Relaxed structures: MgTa2S4

In MgTa2S4, one S atom in 20 (4-fold site) was replaced by N, P or Sb. All runs used one cell of 35 atoms, in which the atoms and the lattice relaxed.

MgTa2S4 (Imm2), relaxed in r2SCAN:
{"group": "Imm2", "cell": {"a": 3.345, "b": 13.38, "c": 5.733}, "sites": [["Mg", "2a", 0, 0, 0.0017], ["S", "4d", 0, 0.1326, 0.6788], ["S", "4d", 0, 0.3687, 0.6758], ["Ta", "4d", 0, 0.2522, 0.0115]]}

N substituting for S (4-fold site) in MgTa2S4 (Imm2), 1 in 20, relaxed in r2SCAN:
35
Lattice="-6.6656 0.042 5.7149 5.0315 6.739 2.9445 -4.972 6.6233 -2.7763" pbc="T T T"
Ta -3.327 3.378 0.034
Ta -3.296 9.963 0.015
N -3.319 2.264 1.846
S -3.324 5.058 1.843
S -0.02 1.74 1.871
S -6.653 4.877 1.887
S -0.01 4.889 1.858
S -6.633 8.387 1.925
S -3.301 11.593 1.911
S 0.038 11.586 1.908
S 0.08 8.438 2.042
S 3.346 8.442 2.038
S -3.272 8.461 1.969
Ta -1.75 3.308 2.741
Ta -4.884 3.301 2.754
Mg -8.305 6.655 2.913
Mg -4.977 6.696 2.932
Mg -1.572 6.682 2.867
Ta -4.962 10.03 2.901
Ta -1.613 10.067 2.914
Mg 1.713 7.271 3.806
S -4.969 1.743 4.701
S -8.322 4.885 4.693
S -4.991 4.882 4.693
S -1.664 4.901 4.678
S -8.29 8.418 4.825
S -4.943 8.437 4.817
S -1.561 8.459 4.817
S -4.955 11.586 4.806
Ta -6.66 3.366 5.68
Ta -3.317 3.377 5.68
Ta -6.622 9.98 5.753
Ta -3.285 9.993 5.765
S -3.312 4.951 7.57
Mg -1.668 6.729 8.542

N substituting for S (4-fold site) in MgTa2S4 (Imm2), 1 in 20, relaxed in PBEsol:
35
Lattice="-6.6015 0.0178 5.6659 4.9706 6.6905 2.8764 -4.9367 6.6305 -2.7952" pbc="T T T"
Ta -3.299 3.364 0.002
Ta -3.284 9.937 -0.043
S -0.026 1.724 1.829
N -3.293 2.243 1.802
S -6.591 4.857 1.849
S -0.005 4.867 1.832
S -3.294 5.02 1.808
S -6.591 8.367 1.834
S -3.287 11.543 1.845
S 0.022 11.547 1.846
S -3.264 8.418 1.875
S 0.057 8.402 1.937
S 3.299 8.403 1.935
Ta -4.847 3.284 2.714
Ta -1.733 3.287 2.703
Mg -8.243 6.63 2.845
Mg -1.572 6.648 2.813
Ta -4.934 9.984 2.809
Ta -1.618 10.014 2.82
Mg -4.95 6.661 2.861
Mg 1.682 7.193 3.69
S -4.93 1.727 4.63
S -8.243 4.866 4.646
S -4.944 4.857 4.643
S -1.65 4.867 4.632
S -8.231 8.381 4.718
S -4.92 8.395 4.712
S -1.571 8.407 4.71
S -4.925 11.528 4.702
Ta -6.597 3.334 5.607
Ta -3.291 3.338 5.611
Ta -6.579 9.936 5.644
Ta -3.272 9.939 5.653
S -3.296 4.901 7.496
Mg -1.661 6.664 8.442

N substituting for S (4-fold site) in MgTa2S4 (Imm2), 1 in 20, relaxed in HSE06:
35
Lattice="-6.6442 0.0362 5.6985 5.0105 6.7244 2.9236 -4.9534 6.6173 -2.772" pbc="T T T"
Ta -3.312 3.369 0.023
Ta -3.285 9.946 0.005
N -3.308 2.263 1.836
S -3.311 5.041 1.832
S -0.021 1.739 1.859
S -6.629 4.863 1.879
S -0.01 4.876 1.851
S -6.609 8.378 1.911
S -3.265 8.442 1.949
S -3.295 11.57 1.893
S 0.033 11.565 1.893
S 0.072 8.426 2.017
S 3.334 8.431 2.008
Ta -4.861 3.293 2.74
Ta -1.744 3.302 2.732
Mg -8.275 6.645 2.906
Mg -4.959 6.681 2.92
Mg -1.567 6.668 2.855
Ta -4.944 10.01 2.881
Ta -1.614 10.047 2.89
Mg 1.706 7.254 3.788
S -4.955 1.741 4.68
S -8.294 4.87 4.678
S -4.975 4.867 4.676
S -1.661 4.887 4.664
S -8.264 8.405 4.801
S -4.934 8.423 4.79
S -1.563 8.448 4.787
S -4.944 11.563 4.779
Ta -6.635 3.355 5.663
Ta -3.309 3.365 5.658
Ta -6.602 9.963 5.728
Ta -3.282 9.974 5.731
S -3.309 4.932 7.545
Mg -1.669 6.707 8.507

P substituting for S (4-fold site) in MgTa2S4 (Imm2), 1 in 20, relaxed in r2SCAN:
35
Lattice="-6.7111 -0.0306 5.7572 5.0384 6.6616 2.8485 -5.0325 6.6849 -2.9137" pbc="T T T"
Ta -3.354 3.363 -0.088
Ta -3.351 9.98 -0.11
P -3.352 1.742 1.83
S 0.008 1.775 1.827
S -6.711 4.904 1.843
S -6.704 8.414 1.816
S -3.354 8.408 1.811
S 0.005 8.429 1.798
S -3.355 11.537 1.817
S -0.006 11.569 1.804
S -3.351 4.908 1.857
S 0.007 4.91 1.861
Ta -5.021 3.281 2.794
Ta -1.687 3.281 2.796
Mg -5.03 6.646 2.833
Mg -8.388 6.656 2.816
Mg -1.661 6.654 2.845
Mg 5.023 6.671 2.845
Ta -5.031 10.017 2.767
Ta -1.679 10.019 2.756
Mg 1.679 6.665 2.858
S -5.036 1.735 4.728
S -8.382 4.884 4.711
S -5.025 4.879 4.722
S -1.675 4.875 4.727
S -8.385 8.426 4.672
S -5.028 8.426 4.679
S -1.674 8.428 4.674
S -5.033 11.566 4.699
Ta -6.712 9.956 5.642
Ta -3.348 9.959 5.641
Ta -6.707 3.346 5.672
Ta -3.353 3.339 5.677
S -3.356 4.88 7.616
S -3.342 8.407 7.558

P substituting for S (4-fold site) in MgTa2S4 (Imm2), 1 in 20, relaxed in PBEsol:
35
Lattice="-6.6441 -0.0237 5.7063 4.9866 6.6447 2.8295 -4.9836 6.6647 -2.8815" pbc="T T T"
Ta -3.321 3.352 -0.086
Ta -3.319 9.959 -0.1
P -3.319 1.726 1.825
S 0.006 1.768 1.823
S -6.643 4.89 1.822
S -3.318 4.888 1.837
S 0.005 4.894 1.84
S -6.64 8.398 1.803
S -3.322 8.391 1.799
S 0.005 8.411 1.787
S -3.323 11.513 1.817
S -0.008 11.541 1.803
Ta -1.664 9.988 2.742
Ta -4.975 3.283 2.773
Ta -1.668 3.281 2.776
Mg -8.306 6.642 2.796
Mg -4.98 6.633 2.814
Mg -1.644 6.64 2.829
Mg 1.662 6.646 2.836
Mg 4.968 6.656 2.827
Ta -4.982 9.988 2.753
S -8.304 8.404 4.647
S -4.987 1.741 4.684
S -8.299 4.88 4.678
S -4.976 4.874 4.689
S -1.658 4.869 4.694
S -4.981 8.404 4.656
S -1.66 8.407 4.652
S -4.986 11.536 4.658
Ta -6.641 3.338 5.626
Ta -3.32 3.33 5.629
Ta -6.647 9.94 5.6
Ta -3.318 9.944 5.598
S -3.323 4.871 7.542
S -3.313 8.396 7.496

P substituting for S (4-fold site) in MgTa2S4 (Imm2), 1 in 20, relaxed in HSE06:
35
Lattice="-6.6871 -0.0364 5.7392 5.0198 6.6522 2.8322 -5.0082 6.6741 -2.904" pbc="T T T"
Ta -3.336 3.356 -0.096
Ta -3.334 9.966 -0.116
P -3.337 1.737 1.821
S 0.006 1.772 1.82
S -6.679 4.886 1.837
S -3.336 4.893 1.848
S -6.675 8.4 1.807
S -3.338 8.395 1.796
S 0.007 8.421 1.783
S -3.341 11.517 1.808
S -0.004 11.546 1.795
S 0.005 4.898 1.852
Ta -1.674 10 2.74
Ta -4.995 3.274 2.79
Ta -1.681 3.276 2.788
Mg -8.351 6.64 2.812
Mg -5.007 6.632 2.823
Mg -1.652 6.641 2.841
Mg 1.674 6.652 2.847
Mg 5.001 6.662 2.832
Ta -5.004 9.996 2.756
S -5.018 1.728 4.709
S -8.348 4.867 4.698
S -5.008 4.868 4.709
S -1.67 4.862 4.713
S -8.35 8.41 4.653
S -5.008 8.41 4.659
S -1.663 8.418 4.653
S -5.012 11.544 4.675
Ta -6.681 9.939 5.618
Ta -3.334 9.944 5.611
Ta -6.677 3.332 5.654
Ta -3.344 3.327 5.652
S -3.327 8.395 7.521
S -3.346 4.865 7.585

Sb substituting for S (4-fold site) in MgTa2S4 (Imm2), 1 in 20, relaxed in r2SCAN:
35
Lattice="-6.732 0.0612 5.7789 5.0629 6.7586 2.9783 -5.0393 6.6683 -2.805" pbc="T T T"
Mg -0.033 0.042 0.038
Ta -3.364 3.375 -0.029
Ta -3.337 10.028 0.059
S 0.028 1.836 1.921
S -3.361 4.911 1.927
S -6.737 4.988 1.877
S 0.006 4.977 1.909
Sb -3.365 1.418 2.019
S -3.343 8.479 2.025
S 0.015 8.543 1.982
S -3.341 11.571 1.96
S 0.003 11.661 1.977
S -6.683 8.53 2.062
Mg 1.698 6.702 2.655
Ta -5.086 3.372 2.894
Ta -1.648 3.365 2.9
Mg -5.02 6.728 2.948
Mg -8.408 6.755 2.925
Mg -1.642 6.768 3.009
Ta -5.014 10.131 2.978
Ta -1.675 10.122 2.957
S -8.424 4.994 4.778
S -5.048 4.997 4.798
S -1.663 4.99 4.801
S -5.074 1.871 4.863
S -8.38 8.563 4.883
S -5.021 8.576 4.908
S -1.695 8.589 4.909
S -5.04 11.746 4.871
Ta -6.739 3.476 5.771
Ta -3.356 3.467 5.764
Ta -6.712 10.129 5.832
Ta -3.354 10.153 5.833
S -3.353 5.038 7.672
S -3.338 8.627 7.765

Sb substituting for S (4-fold site) in MgTa2S4 (Imm2), 1 in 20, relaxed in PBEsol:
35
Lattice="-6.6634 0.0658 5.7236 5.0034 6.7323 2.9462 -4.9945 6.6556 -2.7803" pbc="T T T"
Mg -0.043 0.041 0.041
Ta -3.332 3.361 -0.021
Ta -3.312 10.011 0.053
S 0.022 1.824 1.909
S -3.327 4.899 1.904
S -6.669 4.978 1.852
S -0.001 4.955 1.885
S -3.311 11.557 1.943
Sb -3.339 1.389 2.018
S -6.623 8.516 2.029
S -3.32 8.471 1.993
S 0.005 8.522 1.953
S -0.001 11.624 1.962
Mg 1.675 6.679 2.618
Ta -5.037 3.374 2.863
Ta -1.636 3.361 2.868
Mg -8.333 6.745 2.877
Mg -4.974 6.716 2.923
Ta -4.97 10.105 2.945
Ta -1.666 10.09 2.927
Mg -1.626 6.753 2.983
S -8.346 4.989 4.739
S -5.031 1.874 4.805
S -5.001 4.986 4.76
S -1.649 4.975 4.758
S -8.308 8.538 4.836
S -5.001 11.715 4.812
S -4.982 8.55 4.861
S -1.69 8.56 4.867
Ta -3.326 3.449 5.704
Ta -6.679 3.465 5.716
Ta -6.654 10.108 5.768
Ta -3.332 10.132 5.771
S -3.318 5.018 7.587
S -3.318 8.607 7.679

Sb substituting for S (4-fold site) in MgTa2S4 (Imm2), 1 in 20, relaxed in HSE06:
35
Lattice="-6.7029 0.0291 5.7587 5.0387 6.7345 2.9279 -5.0141 6.6749 -2.8283" pbc="T T T"
Ta -3.347 3.373 -0.056
Mg -0.043 0.038 0.048
Ta -3.319 10.023 0.009
S 0.029 1.827 1.891
S -3.345 4.89 1.908
S -6.701 4.962 1.862
S 0.002 4.953 1.89
S 0.014 8.528 1.907
S -3.326 11.552 1.915
S 0.001 11.635 1.921
Sb -3.352 1.412 1.974
S -6.653 8.504 1.994
S -3.328 8.461 1.954
Mg 1.688 6.689 2.578
Ta -5.059 3.348 2.871
Ta -1.642 3.343 2.873
Mg -8.369 6.729 2.895
Mg -4.993 6.703 2.915
Ta -4.988 10.099 2.912
Ta -1.67 10.092 2.889
Mg -1.629 6.739 2.978
S -5.054 1.837 4.821
S -8.384 4.961 4.752
S -5.026 4.963 4.772
S -1.658 4.952 4.772
S -8.344 8.531 4.807
S -5 8.541 4.83
S -1.688 8.554 4.831
S -5.017 11.702 4.801
Ta -6.708 3.437 5.732
Ta -3.343 3.426 5.719
Ta -6.681 10.088 5.757
Ta -3.339 10.111 5.755
S -3.34 4.985 7.626
S -3.323 8.579 7.668
